Relaxed structures from a DFT study of SiI4 adsorbed on bare C54-TiSi2(001)

They can include metastable forms and reference structures, such as a clean host or a free molecule. Learned potentials proposed many of the starting structures, and made any amorphous part.

A slab (4 I, 65 Si and 32 Ti atoms), relaxed in optB88-vdW with the first 48 atoms held:
101
Lattice="12.6778 0 0 -1.7814 12.6219 0 0 0 27.2808" pbc="T T F"
Si 5.014 0.257 5.052
Ti 2.265 0.789 5.052
Si 12.195 1.321 5.052
Si 9.545 1.835 5.052
Ti 6.797 2.366 5.052
Si 4.05 2.899 5.052
Si 1.398 3.412 5.052
Ti 11.329 3.945 5.052
Si 8.581 4.476 5.052
Si 5.93 4.99 5.052
Ti 3.183 5.522 5.052
Si 0.434 6.054 5.052
Si 10.462 6.568 5.052
Ti 7.714 7.1 5.052
Si 4.966 7.632 5.052
Si 2.316 8.146 5.052
Ti -0.433 8.677 5.052
Si 9.498 9.21 5.052
Si 6.847 9.723 5.052
Ti 4.099 10.256 5.052
Si 1.351 10.787 5.052
Si -1.299 11.3 5.052
Ti 8.631 11.833 5.052
Si 5.883 12.365 5.052
Ti 0 0 7.201
Si 9.93 0.532 7.201
Si 7.279 1.046 7.201
Ti 4.532 1.578 7.201
Si 1.783 2.11 7.201
Si 11.811 2.623 7.201
Ti 9.063 3.156 7.201
Si 6.315 3.688 7.201
Si 3.665 4.201 7.201
Ti 0.916 4.733 7.201
Si 10.847 5.265 7.201
Si 8.196 5.779 7.201
Ti 5.448 6.311 7.201
Si 2.701 6.843 7.201
Si 0.049 7.357 7.201
Ti 9.98 7.889 7.201
Si 7.231 8.421 7.201
Si 4.581 8.934 7.201
Ti 1.834 9.466 7.201
Si -0.914 9.999 7.201
Si 9.113 10.512 7.201
Ti 6.364 11.045 7.201
Si 3.617 11.576 7.201
Si 0.966 12.089 7.201
Si 9.976 4.178 9.344
Si 1.837 5.774 9.345
Si 9.06 6.848 9.345
Si 0.921 8.443 9.344
Ti 6.339 0 9.38
Si 3.636 0.533 9.352
Si 0.921 1.018 9.398
Ti 10.875 1.582 9.394
Si 8.14 2.095 9.361
Si 5.442 2.655 9.356
Ti 2.728 3.168 9.387
Si 0.017 3.661 9.368
Ti 7.269 4.734 9.373
Si 4.541 5.248 9.374
Ti -0.89 6.311 9.442
Si 6.356 7.374 9.374
Ti 3.628 7.888 9.373
Si 10.88 8.961 9.368
Ti 8.17 9.454 9.386
Si 5.455 9.966 9.356
Si 2.757 10.527 9.362
Ti 0.021 11.04 9.394
Si 9.976 11.604 9.398
Si 7.261 12.089 9.353
Si 5.811 1.465 11.437
Si 3.241 1.718 11.445
Ti 9.518 5.503 11.45
Ti 1.378 7.118 11.45
Si 7.655 10.903 11.445
Si 5.085 11.156 11.437
Si 11.187 0.21 11.529
Ti 0.428 2.281 11.546
Si 10.318 3.007 11.481
Si 7.752 3.304 11.453
Si 2.172 4.615 11.478
Si -0.382 4.802 11.514
Si 6.75 6.158 11.465
Si 4.144 6.464 11.465
Si 11.277 7.819 11.514
Si 8.724 8.006 11.478
Si 3.144 9.317 11.454
Si 0.578 9.614 11.481
Ti 10.469 10.34 11.546
Si -0.291 12.412 11.529
Ti 8.508 0.751 11.609
Ti 4.995 3.946 11.633
Ti 5.901 8.676 11.634
Ti 2.389 11.871 11.609
Si 0 -0.001 13.281
I 8.448 0.701 14.252
I 4.976 3.872 14.28
I 5.917 8.749 14.28
I 2.445 11.92 14.252

A slab (64 Si and 32 Ti atoms), relaxed in vdW-DF2 with the first 48 atoms held:
96
Lattice="12.8861 0 0 -1.8106 12.8293 0 0 0 27.729" pbc="T T F"
Si 5.096 0.261 5.135
Ti 2.303 0.802 5.135
Si 12.396 1.342 5.135
Si 9.702 1.865 5.135
Ti 6.909 2.405 5.135
Si 4.116 2.946 5.135
Si 1.421 3.468 5.135
Ti 11.515 4.009 5.135
Si 8.722 4.55 5.135
Si 6.028 5.072 5.135
Ti 3.235 5.613 5.135
Si 0.442 6.154 5.135
Si 10.634 6.676 5.135
Ti 7.841 7.217 5.135
Si 5.048 7.757 5.135
Si 2.354 8.28 5.135
Ti -0.44 8.82 5.135
Si 9.654 9.361 5.135
Si 6.959 9.883 5.135
Ti 4.166 10.424 5.135
Si 1.373 10.964 5.135
Si -1.321 11.486 5.135
Ti 8.773 12.027 5.135
Si 5.979 12.568 5.135
Ti 0 0 7.319
Si 10.093 0.541 7.319
Si 7.399 1.063 7.319
Ti 4.606 1.604 7.319
Si 1.813 2.144 7.319
Si 12.005 2.666 7.319
Ti 9.212 3.207 7.319
Si 6.419 3.749 7.319
Si 3.725 4.27 7.319
Ti 0.931 4.811 7.319
Si 11.025 5.352 7.319
Si 8.331 5.873 7.319
Ti 5.538 6.415 7.319
Si 2.745 6.956 7.319
Si 0.05 7.478 7.319
Ti 10.144 8.019 7.319
Si 7.35 8.559 7.319
Si 4.656 9.081 7.319
Ti 1.864 9.622 7.319
Si -0.929 10.163 7.319
Si 9.262 10.685 7.319
Ti 6.469 11.226 7.319
Si 3.677 11.766 7.319
Si 0.982 12.288 7.319
Si 3.741 0.529 9.473
Si 0.806 1.106 9.497
Si 8.282 2.145 9.461
Ti 2.771 3.203 9.518
Si -0.09 3.824 9.506
Si 10.191 4.215 9.539
Ti 7.367 4.798 9.532
Si 4.633 5.358 9.479
Si 1.872 5.827 9.493
Si 9.203 7.003 9.493
Si 6.443 7.471 9.479
Ti 3.708 8.032 9.533
Si 0.885 8.614 9.539
Si 11.166 9.005 9.506
Ti 8.304 9.627 9.518
Si 2.793 10.684 9.461
Si 10.269 11.723 9.497
Si 7.334 12.301 9.474
Ti 6.442 0 9.577
Ti 11.039 1.589 9.628
Si 5.486 2.607 9.554
Ti -0.905 6.415 9.565
Si 5.59 10.223 9.554
Ti 0.037 11.24 9.627
Si 2.295 0.925 11.391
Si 8.781 11.904 11.391
Ti 8.675 0.805 11.616
Ti 0.331 2.514 11.629
Si 7.71 3.168 11.611
Ti 5.17 4.086 11.611
Ti 9.495 5.593 11.558
Si 6.839 6.277 11.628
Si 4.237 6.553 11.629
Ti 1.582 7.237 11.558
Ti 5.905 8.744 11.612
Si 3.365 9.662 11.611
Ti 10.745 10.315 11.629
Ti 2.401 12.025 11.615
Si 5.68 1.489 11.743
Si 2.466 4.63 11.668
Si 8.608 8.2 11.668
Si 5.396 11.341 11.743
Si 0.031 5.103 11.768
Si 11.044 7.727 11.767
Si 10.177 3.113 11.88
Si 0.898 9.715 11.879
Si 11.203 1.141 12.567
Si -0.127 11.687 12.567
